Relaxed structures from a DFT study of interstitial Ag at the intrinsic stacking fault on (111) in Ge (Fd-3m)

They can include metastable forms, forms that only their symmetry keeps from distorting, and reference structures, such as a clean host or a free molecule. Many lattices were held, and may come from another functional. Learned potentials proposed many of the starting structures, and made any amorphous part.

A periodic cell with the fault and a point defect at one site (1 Ag and 192 Ge atoms, charge +1), relaxed in r2SCAN:
193
Lattice="12.0491 -6.9566 0 0 13.9131 0 0 0 26.2725" pbc="T T T"
Ge 6.028 -3.481 2.432
Ge 10.045 -3.481 2.431
Ge 4.02 -0.003 2.43
Ge 8.036 -0.002 2.432
Ge 2.014 3.475 2.432
Ge 6.032 3.476 2.432
Ge 10.046 3.473 2.431
Ge 0.005 6.951 2.43
Ge 4.023 6.954 2.432
Ge 8.039 6.954 2.43
Ge 2.014 10.429 2.432
Ge 0.005 13.908 2.431
Ge 8.037 -4.64 3.245
Ge 6.028 -1.161 3.245
Ge 10.044 -1.162 3.245
Ge 0.006 2.316 3.243
Ge 4.024 2.317 3.245
Ge 2.016 5.795 3.245
Ge 6.033 5.796 3.245
Ge 10.046 5.792 3.245
Ge 0.006 9.269 3.246
Ge 2.014 12.748 3.245
Ge 8.039 2.316 3.25
Ge 4.022 9.272 3.25
Ge 6.022 -1.159 5.703
Ge 10.042 -1.159 5.703
Ge 0.003 2.315 5.7
Ge 4.026 2.314 5.703
Ge 8.037 2.315 5.709
Ge 2.014 5.798 5.703
Ge 6.035 5.797 5.703
Ge 10.042 5.788 5.702
Ge 0.004 9.264 5.704
Ge 4.02 9.271 5.709
Ge 8.031 9.272 5.703
Ge 2.015 12.744 5.703
Ge 8.032 -2.319 6.51
Ge 2.014 1.154 6.504
Ge 6.031 1.157 6.528
Ge 10.044 1.157 6.528
Ge 0.004 4.636 6.505
Ge 4.025 4.637 6.51
Ge 8.037 4.633 6.527
Ge 2.014 8.113 6.527
Ge 6.028 8.113 6.527
Ge 10.043 8.111 6.505
Ge 0.004 11.585 6.51
Ge 4.021 11.589 6.528
Ge 7.974 -2.288 8.964
Ge 2.031 1.141 8.96
Ge 10.042 1.149 8.984
Ge 6.023 1.159 8.984
Ge 8.039 4.634 8.984
Ge 0.001 4.657 8.961
Ge 4.078 4.668 8.964
Ge 2.013 8.107 8.984
Ge 6.03 8.116 8.984
Ge 10.022 8.099 8.961
Ge 0.001 11.519 8.964
Ge 4.013 11.592 8.985
Ge 9.981 -3.446 9.773
Ge 4.027 -0.008 9.819
Ge 8.03 0.012 9.819
Ge 2.073 3.509 9.772
Ge 6.043 3.471 9.819
Ge 10.032 3.461 9.818
Ge 8.027 6.948 9.819
Ge 0.004 6.961 9.819
Ge 4.025 6.968 9.819
Ge 2.022 10.419 9.819
Ge 6.011 10.428 9.819
Ge 0.002 13.836 9.773
Ag 0.002 2.316 11.059
Ge 9.981 -3.445 12.337
Ge 4.028 -0.008 12.294
Ge 8.031 0.013 12.294
Ge 2.073 3.508 12.337
Ge 6.043 3.472 12.294
Ge 10.032 3.462 12.293
Ge 8.027 6.948 12.294
Ge 0.005 6.962 12.294
Ge 4.025 6.968 12.294
Ge 2.023 10.42 12.294
Ge 6.011 10.428 12.294
Ge 0.002 13.836 12.337
Ge 10.043 1.15 13.132
Ge 6.024 1.159 13.132
Ge 8.039 4.634 13.132
Ge 2.013 8.107 13.132
Ge 6.03 8.116 13.132
Ge 4.014 11.592 13.132
Ge 7.974 -2.288 13.152
Ge 2.031 1.141 13.156
Ge 0.001 4.658 13.155
Ge 4.077 4.668 13.152
Ge 10.022 8.1 13.155
Ge 0.002 11.519 13.152
Ge 4.019 -2.322 15.607
Ge 8.03 -2.318 15.625
Ge 2.015 1.154 15.631
Ge 6.027 1.157 15.607
Ge 10.044 1.155 15.607
Ge 0.003 4.638 15.63
Ge 4.025 4.637 15.625
Ge 8.038 4.634 15.607
Ge 2.013 8.111 15.607
Ge 6.029 8.114 15.607
Ge 10.041 8.111 15.63
Ge 0.004 11.584 15.625
Ge 10.042 -3.48 16.434
Ge 4.026 -0.006 16.437
Ge 8.036 0.003 16.433
Ge 2.014 3.476 16.435
Ge 6.035 3.473 16.433
Ge 10.041 3.472 16.433
Ge 0.005 6.96 16.436
Ge 4.022 6.958 16.433
Ge 8.031 6.95 16.436
Ge 2.017 10.428 16.434
Ge 6.023 10.43 16.434
Ge 0.004 13.907 16.435
Ge 10.043 -3.48 18.89
Ge 4.023 -0.004 18.891
Ge 8.037 -0.001 18.889
Ge 2.015 3.476 18.89
Ge 6.031 3.475 18.889
Ge 10.044 3.474 18.889
Ge 0.005 6.956 18.891
Ge 4.021 6.955 18.889
Ge 8.035 6.952 18.891
Ge 2.014 10.431 18.889
Ge 6.027 10.431 18.889
Ge 0.005 13.908 18.89
Ge 8.036 -4.641 19.703
Ge 2.015 -1.163 19.703
Ge 6.031 -1.163 19.705
Ge 10.046 -1.16 19.703
Ge 0.004 2.316 19.7
Ge 4.023 2.316 19.703
Ge 8.038 2.316 19.706
Ge 2.014 5.796 19.703
Ge 6.028 5.793 19.704
Ge 10.045 5.793 19.703
Ge 0.005 9.275 19.704
Ge 4.022 9.272 19.706
Ge 8.038 -4.64 22.161
Ge 2.014 -1.162 22.161
Ge 6.031 -1.162 22.162
Ge 10.047 -1.162 22.161
Ge 0.006 2.316 22.158
Ge 4.023 2.316 22.161
Ge 8.039 2.316 22.162
Ge 2.014 5.795 22.161
Ge 6.03 5.794 22.162
Ge 10.047 5.794 22.16
Ge 0.006 9.274 22.162
Ge 4.022 9.273 22.163
Ge 10.048 -5.799 22.974
Ge 4.023 -2.321 22.976
Ge 8.04 -2.321 22.976
Ge 2.015 1.157 22.974
Ge 6.031 1.157 22.976
Ge 10.048 1.157 22.975
Ge 0.007 4.635 22.974
Ge 4.023 4.635 22.976
Ge 8.039 4.636 22.975
Ge 2.015 8.114 22.976
Ge 6.031 8.113 22.975
Ge 0.007 11.592 22.976
Ge 10.048 -5.8 25.431
Ge 4.022 -2.322 25.433
Ge 8.039 -2.322 25.433
Ge 2.014 1.157 25.432
Ge 6.03 1.157 25.433
Ge 10.047 1.156 25.432
Ge 0.006 4.634 25.431
Ge 4.023 4.635 25.433
Ge 8.04 4.635 25.432
Ge 2.015 8.112 25.432
Ge 6.031 8.113 25.432
Ge 0.006 11.591 25.433
Ge 6.031 -3.481 26.247
Ge 10.048 -3.481 26.246
Ge 0.007 -0.003 26.246
Ge 4.022 -0.002 26.246
Ge 8.039 -0.002 26.247
Ge 2.015 3.476 26.246
Ge 6.032 3.476 26.247
Ge 10.048 3.475 26.247
Ge 0.007 6.953 26.246
Ge 4.024 6.954 26.247
Ge 8.04 6.954 26.245
Ge 2.015 10.431 26.247

A periodic cell with the fault and a point defect at one site (1 Ag and 192 Ge atoms, charge +1), relaxed in r2SCAN:
193
Lattice="12.0491 -6.9566 0 0 13.9131 0 0 0 26.2725" pbc="T T T"
Ag 2.009 1.159 1.607
Ge 10.021 -3.468 2.432
Ge 8.056 0.006 2.434
Ge 12.031 0.017 2.433
Ge 6.041 3.488 2.432
Ge 10.032 3.454 2.433
Ge 4.033 6.975 2.433
Ge 8.007 6.962 2.433
Ge 2.006 10.414 2.432
Ge 6.03 10.411 2.433
Ge 4.128 -0.066 2.488
Ge 2.006 3.608 2.487
Ge 11.934 6.891 2.489
Ge 12.01 -4.616 3.298
Ge 6.12 -1.214 3.307
Ge 10.048 -1.159 3.272
Ge 4.053 2.34 3.298
Ge 8.029 2.313 3.271
Ge 12.044 2.324 3.271
Ge 9.945 5.742 3.306
Ge 6.017 5.798 3.271
Ge 2.008 5.907 3.306
Ge 4.019 9.282 3.271
Ge 8.035 9.269 3.272
Ge 2.007 12.71 3.298
Ge 10.04 -1.158 5.731
Ge 8.034 2.318 5.731
Ge 12.047 2.318 5.731
Ge 6.024 5.799 5.73
Ge 4.017 9.275 5.731
Ge 8.03 9.275 5.731
Ge 12.047 -4.637 5.753
Ge 6.032 -1.164 5.759
Ge 4.017 2.32 5.753
Ge 2.008 5.807 5.759
Ge 10.032 5.792 5.759
Ge 2.008 12.752 5.753
Ge 10.041 1.16 6.549
Ge 6.024 8.116 6.549
Ge 8.043 -2.324 6.56
Ge 12.045 -2.314 6.556
Ge 2.008 1.16 6.556
Ge 6.03 1.161 6.556
Ge 4.02 4.642 6.556
Ge 8.023 4.632 6.56
Ge 12.047 4.632 6.556
Ge 2.008 8.128 6.56
Ge 10.035 8.117 6.556
Ge 4.018 11.589 6.556
Ge 4.018 -2.32 9.011
Ge 8.036 -2.322 9.014
Ge 12.048 -2.316 9.011
Ge 2.007 1.159 9.011
Ge 6.026 1.158 9.011
Ge 10.04 1.159 9.005
Ge 4.015 4.64 9.011
Ge 8.027 4.635 9.013
Ge 12.046 4.636 9.011
Ge 2.007 8.121 9.013
Ge 6.023 8.116 9.005
Ge 10.037 8.115 9.011
Ge 6.026 -3.48 9.828
Ge 10.043 -3.48 9.831
Ge 4.017 -0.001 9.826
Ge 8.035 -0.001 9.827
Ge 2.008 3.48 9.826
Ge 6.021 3.477 9.83
Ge 10.039 3.477 9.827
Ge -0.001 6.959 9.827
Ge 4.016 6.959 9.827
Ge 8.03 6.955 9.827
Ge 12.047 6.956 9.826
Ge 2.008 10.438 9.831
Ge 6.025 -3.479 12.301
Ge 10.042 -3.478 12.303
Ge 0 0.001 12.3
Ge 4.017 0.001 12.3
Ge 8.034 0.001 12.301
Ge 2.008 3.479 12.3
Ge 6.024 3.478 12.303
Ge 10.041 3.478 12.3
Ge 0 6.958 12.301
Ge 4.017 6.958 12.301
Ge 8.032 6.957 12.3
Ge 2.009 10.437 12.303
Ge 4.017 -2.319 13.122
Ge 8.032 -2.319 13.121
Ge 2.007 1.159 13.122
Ge 6.024 1.158 13.122
Ge 10.04 1.16 13.124
Ge 0 4.638 13.122
Ge 4.015 4.638 13.122
Ge 8.032 4.638 13.121
Ge 12.047 4.638 13.122
Ge 2.008 8.116 13.121
Ge 6.024 8.116 13.124
Ge 10.039 8.115 13.122
Ge 10.04 -5.797 15.595
Ge 4.016 -2.319 15.596
Ge 8.031 -2.317 15.595
Ge 2.008 1.16 15.596
Ge 6.025 1.159 15.596
Ge 10.041 1.16 15.598
Ge 0 4.638 15.596
Ge 4.016 4.639 15.595
Ge 8.034 4.639 15.594
Ge 2.008 8.114 15.594
Ge 6.024 8.116 15.598
Ge -0.001 11.594 15.596
Ge 6.025 -3.477 16.415
Ge 10.039 -3.476 16.41
Ge 0 0 16.413
Ge 4.017 0 16.414
Ge 8.033 0.001 16.415
Ge 2.009 3.479 16.413
Ge 6.027 3.48 16.409
Ge 10.042 3.479 16.415
Ge 0.001 6.957 16.415
Ge 4.017 6.957 16.415
Ge 8.034 6.957 16.415
Ge 2.009 10.433 16.41
Ge 6.023 -3.478 18.87
Ge 10.033 -3.474 18.863
Ge 4.017 -0.001 18.868
Ge 8.031 0.001 18.87
Ge 12.048 -0.001 18.87
Ge 2.007 3.481 18.868
Ge 6.03 3.482 18.862
Ge 10.041 3.478 18.87
Ge 4.016 6.956 18.87
Ge 8.032 6.958 18.87
Ge 12.046 6.956 18.868
Ge 2.007 10.427 18.863
Ge 8.031 -4.637 19.684
Ge 12.042 -4.633 19.67
Ge 6.025 -1.159 19.686
Ge 10.039 -1.158 19.684
Ge 4.023 2.323 19.671
Ge 8.034 2.32 19.684
Ge 2.008 5.799 19.686
Ge 6.026 5.799 19.684
Ge 10.04 5.797 19.685
Ge -0.001 9.274 19.684
Ge 4.016 9.274 19.684
Ge 2.008 12.747 19.67
Ge 8.027 -4.635 22.142
Ge 12.023 -4.623 22.126
Ge 6.025 -1.16 22.144
Ge 10.036 -1.157 22.142
Ge 4.039 2.333 22.126
Ge 8.036 2.321 22.142
Ge 12.048 2.314 22.142
Ge 2.007 5.799 22.144
Ge 6.028 5.8 22.142
Ge 10.038 5.796 22.144
Ge 4.015 9.271 22.142
Ge 2.007 12.726 22.126
Ge 2.007 1.16 22.841
Ge 8.032 -2.318 22.964
Ge 12.046 -2.31 22.96
Ge 6.032 1.159 22.96
Ge 10.04 1.16 22.964
Ge 4.019 4.646 22.96
Ge 8.032 4.638 22.964
Ge 12.043 4.632 22.96
Ge 2.008 8.117 22.964
Ge 6.024 8.116 22.964
Ge 10.032 8.115 22.96
Ge 4.021 11.589 22.96
Ge 2.006 1.16 25.282
Ge 10.018 -5.785 25.418
Ge 8.028 -2.317 25.423
Ge 12.026 -2.306 25.418
Ge 6.045 1.171 25.418
Ge 10.04 1.159 25.423
Ge 8.035 4.64 25.422
Ge 12.048 4.614 25.418
Ge 4.036 4.65 25.418
Ge 2.007 8.112 25.422
Ge 6.023 8.116 25.424
Ge 4.015 11.57 25.418
Ge 6.029 -3.482 26.247
Ge 10.033 -3.474 26.248
Ge 4.055 -0.022 26.217
Ge 8.039 -0.002 26.247
Ge 12.048 0.007 26.246
Ge 2.007 3.525 26.217
Ge 6.031 3.483 26.248
Ge 10.035 3.474 26.246
Ge 12.008 6.934 26.219
Ge 4.017 6.964 26.246
Ge 8.026 6.955 26.246
Ge 2.007 10.427 26.248

A periodic cell with the fault and a point defect at one site (1 Ag and 192 Ge atoms, charge +1), relaxed in r2SCAN:
193
Lattice="12.0491 -6.9566 0 0 13.9131 0 0 0 26.2725" pbc="T T T"
Ag 4.017 2.313 0.804
Ge 10.034 -3.476 2.44
Ge 8.039 -0.004 2.439
Ge 12.043 0.004 2.44
Ge 10.047 3.481 2.44
Ge 4.016 6.964 2.439
Ge 8.038 6.961 2.44
Ge 12.042 6.953 2.438
Ge 2.006 10.427 2.44
Ge 6.025 10.427 2.44
Ge 4.016 -0.047 2.468
Ge 1.968 3.501 2.469
Ge 6.064 3.501 2.468
Ge 8.033 -4.638 3.264
Ge 12.028 -4.649 3.269
Ge 6.046 -1.172 3.269
Ge 10.044 -1.161 3.265
Ge 8.054 2.307 3.269
Ge 2.008 5.822 3.269
Ge 6.025 5.822 3.269
Ge 10.038 5.796 3.264
Ge 0 9.276 3.263
Ge 4.016 9.279 3.265
Ge 1.987 12.741 3.269
Ge 4.017 2.319 3.403
Ge 8.032 -4.638 5.723
Ge 12.04 -4.636 5.727
Ge 6.026 -1.168 5.728
Ge 10.039 -1.159 5.723
Ge 8.04 2.32 5.727
Ge 2.002 5.803 5.727
Ge 6.029 5.803 5.728
Ge 10.041 5.797 5.723
Ge -0.001 9.275 5.723
Ge 4.016 9.274 5.723
Ge 2.005 12.746 5.727
Ge 4.016 2.319 5.844
Ge 8.036 -2.321 6.545
Ge 12.046 -2.317 6.543
Ge 10.045 1.158 6.544
Ge 8.035 4.639 6.543
Ge 12.045 4.635 6.545
Ge 2.007 8.121 6.545
Ge 6.025 8.121 6.544
Ge 10.037 8.114 6.545
Ge 4.016 11.592 6.543
Ge 1.984 1.146 6.56
Ge 6.049 1.145 6.56
Ge 4.016 4.666 6.56
Ge 8.033 -2.321 9
Ge 12.047 -2.319 8.998
Ge 2.001 1.155 9.013
Ge 6.03 1.155 9.013
Ge 10.041 1.158 9
Ge 4.015 4.644 9.013
Ge 8.032 4.637 8.999
Ge 12.046 4.636 9
Ge 2.006 8.117 9
Ge 6.023 8.117 9
Ge 10.038 8.114 9
Ge 4.015 11.592 8.998
Ge 6.024 -3.478 9.818
Ge 10.041 -3.48 9.818
Ge 4.016 -0.003 9.819
Ge 8.039 -0.004 9.824
Ge 2.005 3.479 9.819
Ge 6.026 3.479 9.819
Ge 10.04 3.477 9.818
Ge 0 6.956 9.818
Ge 4.016 6.964 9.824
Ge 8.031 6.956 9.818
Ge 12.042 6.953 9.825
Ge 2.007 10.435 9.818
Ge 6.025 -3.478 12.292
Ge 10.042 -3.478 12.292
Ge 4.017 -0.001 12.293
Ge 8.035 -0.001 12.296
Ge 2.008 3.479 12.293
Ge 6.026 3.479 12.293
Ge 10.041 3.478 12.292
Ge 0.001 6.956 12.292
Ge 4.017 6.959 12.296
Ge 8.033 6.957 12.292
Ge 12.048 6.955 12.297
Ge 2.009 10.435 12.292
Ge 10.039 -5.797 13.115
Ge 8.032 -2.321 13.115
Ge 2.007 1.159 13.113
Ge 6.024 1.159 13.113
Ge 10.041 1.159 13.115
Ge -0.001 4.637 13.115
Ge 4.016 4.638 13.113
Ge 8.033 4.638 13.115
Ge 2.007 8.116 13.115
Ge 6.025 8.116 13.115
Ge -0.001 11.592 13.115
Ge 4.016 11.593 13.115
Ge 10.041 -5.796 15.588
Ge 4.017 -2.32 15.589
Ge 8.033 -2.319 15.588
Ge 2.009 1.16 15.587
Ge 6.024 1.16 15.587
Ge 10.041 1.16 15.588
Ge 0 4.638 15.589
Ge 4.017 4.637 15.586
Ge 8.034 4.638 15.589
Ge 2.008 8.116 15.588
Ge 6.026 8.116 15.588
Ge 0.001 11.594 15.588
Ge 6.026 -3.479 16.406
Ge 10.041 -3.478 16.406
Ge 0.002 0.001 16.403
Ge 4.018 0 16.405
Ge 8.033 0.001 16.403
Ge 2.009 3.479 16.405
Ge 6.026 3.479 16.405
Ge 10.043 3.479 16.406
Ge 0.001 6.958 16.406
Ge 4.017 6.956 16.403
Ge 8.034 6.958 16.406
Ge 2.009 10.435 16.406
Ge 10.039 -3.478 18.861
Ge 0.002 0.001 18.857
Ge 4.016 -0.002 18.861
Ge 8.03 0.001 18.857
Ge 12.047 0.001 18.86
Ge 2.007 3.479 18.86
Ge 6.026 3.479 18.86
Ge 10.043 3.479 18.86
Ge 4.016 6.953 18.857
Ge 8.035 6.958 18.861
Ge 2.008 10.432 18.86
Ge 6.025 10.432 18.86
Ge 8.033 -4.638 19.678
Ge 12.048 -4.637 19.673
Ge 6.025 -1.162 19.673
Ge 10.037 -1.157 19.67
Ge 4.017 2.319 19.671
Ge 8.035 2.32 19.672
Ge 2.007 5.798 19.673
Ge 6.027 5.798 19.672
Ge 10.046 5.8 19.67
Ge 0.001 9.275 19.678
Ge 4.017 9.27 19.67
Ge 2.009 12.752 19.673
Ge 8.033 -4.638 22.137
Ge 12.043 -4.639 22.13
Ge 6.028 -1.164 22.13
Ge 10.03 -1.154 22.127
Ge 4.016 2.319 22.129
Ge 8.038 2.318 22.13
Ge 2.006 5.802 22.13
Ge 6.026 5.803 22.13
Ge 10.051 5.803 22.126
Ge 0 9.275 22.137
Ge 4.016 9.263 22.126
Ge 2.004 12.749 22.13
Ge 12.041 -2.314 22.928
Ge 2.008 1.159 22.934
Ge 6.026 1.159 22.933
Ge 4.017 4.639 22.934
Ge 8.042 4.643 22.928
Ge 4.017 11.584 22.928
Ge 10.04 -5.796 22.957
Ge 8.033 -2.321 22.957
Ge 10.043 1.16 22.956
Ge 2.007 8.117 22.957
Ge 6.026 8.117 22.956
Ge 0 11.593 22.957
Ge 10.044 -5.791 25.415
Ge 8.025 -2.319 25.415
Ge 11.953 -2.265 25.38
Ge 1.972 1.138 25.389
Ge 6.062 1.136 25.389
Ge 10.038 1.166 25.415
Ge 4.016 4.682 25.389
Ge 8.127 4.692 25.38
Ge 2.004 8.109 25.415
Ge 6.029 8.11 25.415
Ge 4.015 11.481 25.379
Ge 0.007 11.594 25.415
Ge 4.017 -0.134 26.198
Ge 1.896 3.545 26.199
Ge 6.137 3.544 26.198
Ge 10.016 -3.484 26.253
Ge 8.052 -0.01 26.255
Ge 12.042 0.023 26.253
Ge 10.065 3.473 26.253
Ge 12.032 6.947 26.254
Ge 4.017 6.978 26.255
Ge 8.04 6.98 26.253
Ge 1.99 10.416 26.253
Ge 6.042 10.417 26.254

A periodic cell with the fault and a point defect at one site (1 Ag and 192 Ge atoms, charge +1), relaxed in r2SCAN:
193
Lattice="12.0491 -6.9566 0 0 13.9131 0 0 0 26.2725" pbc="T T T"
Ge 10.036 -3.477 2.427
Ge 4.016 -0.03 2.411
Ge 8.034 -0.002 2.429
Ge 12.045 0.002 2.427
Ge 1.983 3.492 2.411
Ge 6.049 3.491 2.411
Ge 10.044 3.48 2.426
Ge 4.016 6.958 2.429
Ge 8.036 6.958 2.426
Ge 12.047 6.954 2.429
Ge 2.008 10.429 2.427
Ge 6.024 10.429 2.427
Ge 4.016 2.318 3.124
Ge 8.033 -4.639 3.248
Ge 12.041 -4.64 3.244
Ge 6.03 -1.167 3.245
Ge 10.041 -1.16 3.249
Ge 8.042 2.317 3.244
Ge 2.005 5.805 3.245
Ge 6.028 5.804 3.244
Ge 10.041 5.796 3.248
Ge 0 9.275 3.249
Ge 4.017 9.275 3.249
Ge 2.003 12.747 3.245
Ge 4.016 2.319 5.564
Ge 8.032 -4.638 5.708
Ge 12.026 -4.626 5.703
Ge 6.024 -1.185 5.703
Ge 10.037 -1.158 5.708
Ge 8.054 2.33 5.703
Ge 1.986 5.809 5.703
Ge 6.045 5.809 5.703
Ge 10.043 5.798 5.707
Ge 0 9.274 5.708
Ge 4.016 9.271 5.708
Ge 2.007 12.728 5.703
Ge 8.038 -2.324 6.531
Ge 12.042 -2.315 6.533
Ge 1.968 1.136 6.501
Ge 6.064 1.136 6.5
Ge 10.048 1.157 6.532
Ge 8.04 4.641 6.533
Ge 12.044 4.632 6.531
Ge 4.017 4.683 6.5
Ge 2.007 8.123 6.531
Ge 6.026 8.122 6.531
Ge 10.034 8.113 6.531
Ge 4.016 11.585 6.534
Ag 4.01 2.314 8.158
Ge 8.037 -2.344 8.989
Ge 12.027 -2.309 8.988
Ge 1.89 1.091 9.042
Ge 6.135 1.094 9.04
Ge 10.062 1.164 8.989
Ge 8.05 4.648 8.987
Ge 12.041 4.612 8.988
Ge 4.015 4.765 9.04
Ge 1.989 8.131 8.988
Ge 6.039 8.132 8.989
Ge 10.014 8.121 8.988
Ge 4.014 11.571 8.988
Ge 6.027 -3.475 9.83
Ge 10.041 -3.485 9.83
Ge 10.038 3.471 9.83
Ge 0.005 6.957 9.83
Ge 8.025 6.957 9.83
Ge 2.003 10.438 9.83
Ge 8.125 -0.055 9.865
Ge 4.014 -0.045 9.856
Ge 1.968 3.498 9.856
Ge 6.062 3.499 9.855
Ge 11.952 6.9 9.865
Ge 4.015 7.063 9.864
Ge 6.025 -3.476 12.306
Ge 10.042 -3.479 12.306
Ge 4.016 -0.002 12.327
Ge 8.042 -0.005 12.333
Ge 2.005 3.48 12.326
Ge 6.027 3.48 12.326
Ge 10.039 3.477 12.306
Ge 0.002 6.957 12.306
Ge 4.016 6.968 12.333
Ge 8.03 6.957 12.305
Ge 12.038 6.951 12.333
Ge 2.007 10.438 12.306
Ge 8.033 -2.327 13.139
Ge 12.043 -2.316 13.137
Ge 2.005 1.158 13.135
Ge 6.025 1.159 13.135
Ge 10.047 1.161 13.139
Ge 4.015 4.639 13.135
Ge 8.037 4.641 13.137
Ge 12.046 4.629 13.14
Ge 2.001 8.122 13.139
Ge 6.029 8.121 13.139
Ge 10.031 8.119 13.139
Ge 4.015 11.588 13.138
Ge 10.039 -5.795 15.613
Ge 8.033 -2.32 15.613
Ge 12.047 -2.316 15.612
Ge 2.006 1.159 15.61
Ge 6.026 1.159 15.61
Ge 10.043 1.162 15.613
Ge 4.016 4.641 15.61
Ge 8.035 4.641 15.612
Ge 2.006 8.118 15.613
Ge 6.027 8.118 15.613
Ge 0 11.592 15.613
Ge 4.016 11.592 15.612
Ge 12.048 -6.956 16.427
Ge 6.025 -3.477 16.432
Ge 10.041 -3.477 16.432
Ge 4.017 0 16.426
Ge 8.035 0 16.427
Ge 2.008 3.48 16.426
Ge 6.026 3.48 16.426
Ge 10.042 3.48 16.432
Ge 0 6.958 16.432
Ge 4.017 6.96 16.427
Ge 8.033 6.959 16.432
Ge 2.009 10.436 16.432
Ge 6.024 -3.478 18.886
Ge 10.041 -3.477 18.886
Ge 0 0.001 18.882
Ge 4.016 0.001 18.882
Ge 8.032 0.001 18.882
Ge 2.008 3.479 18.882
Ge 6.024 3.479 18.881
Ge 10.041 3.479 18.886
Ge -0.001 6.957 18.886
Ge 4.016 6.957 18.882
Ge 8.033 6.957 18.886
Ge 2.008 10.435 18.886
Ge 8.033 -4.637 19.699
Ge 2.009 -1.158 19.697
Ge 6.025 -1.158 19.697
Ge 10.039 -1.158 19.697
Ge 0 2.32 19.697
Ge 4.016 2.32 19.696
Ge 8.032 2.32 19.697
Ge 2.009 5.798 19.697
Ge 6.024 5.798 19.696
Ge 10.042 5.799 19.697
Ge 0 9.277 19.7
Ge 4.017 9.275 19.697
Ge 8.033 -4.638 22.157
Ge 2.008 -1.16 22.154
Ge 6.024 -1.159 22.154
Ge 10.038 -1.158 22.153
Ge 0 2.319 22.154
Ge 4.016 2.319 22.154
Ge 8.033 2.319 22.154
Ge 2.008 5.797 22.154
Ge 6.024 5.797 22.153
Ge 10.043 5.799 22.153
Ge 0 9.276 22.157
Ge 4.016 9.273 22.153
Ge 10.042 -5.796 22.97
Ge 8.032 -2.318 22.97
Ge 12.047 -2.317 22.964
Ge 2.008 1.16 22.968
Ge 6.025 1.16 22.968
Ge 10.041 1.161 22.97
Ge 4.017 4.639 22.969
Ge 8.035 4.64 22.964
Ge 2.009 8.116 22.97
Ge 6.025 8.116 22.97
Ge 0.001 11.595 22.97
Ge 4.017 11.592 22.964
Ge 10.042 -5.796 25.427
Ge 8.031 -2.319 25.427
Ge 12.043 -2.316 25.42
Ge 2.006 1.158 25.426
Ge 6.026 1.158 25.426
Ge 10.04 1.16 25.427
Ge 4.016 4.639 25.426
Ge 8.039 4.641 25.419
Ge 2.008 8.114 25.427
Ge 6.025 8.114 25.427
Ge 0.001 11.594 25.427
Ge 4.016 11.586 25.42
Ge 10.04 -3.477 26.242
Ge 0 0 26.244
Ge 4.017 -0.008 26.228
Ge 8.034 -0.001 26.243
Ge 2.002 3.482 26.228
Ge 6.032 3.482 26.228
Ge 10.043 3.479 26.241
Ge -0.001 6.958 26.242
Ge 4.017 6.957 26.244
Ge 8.035 6.958 26.241
Ge 2.009 10.433 26.242
Ge 6.025 10.433 26.242
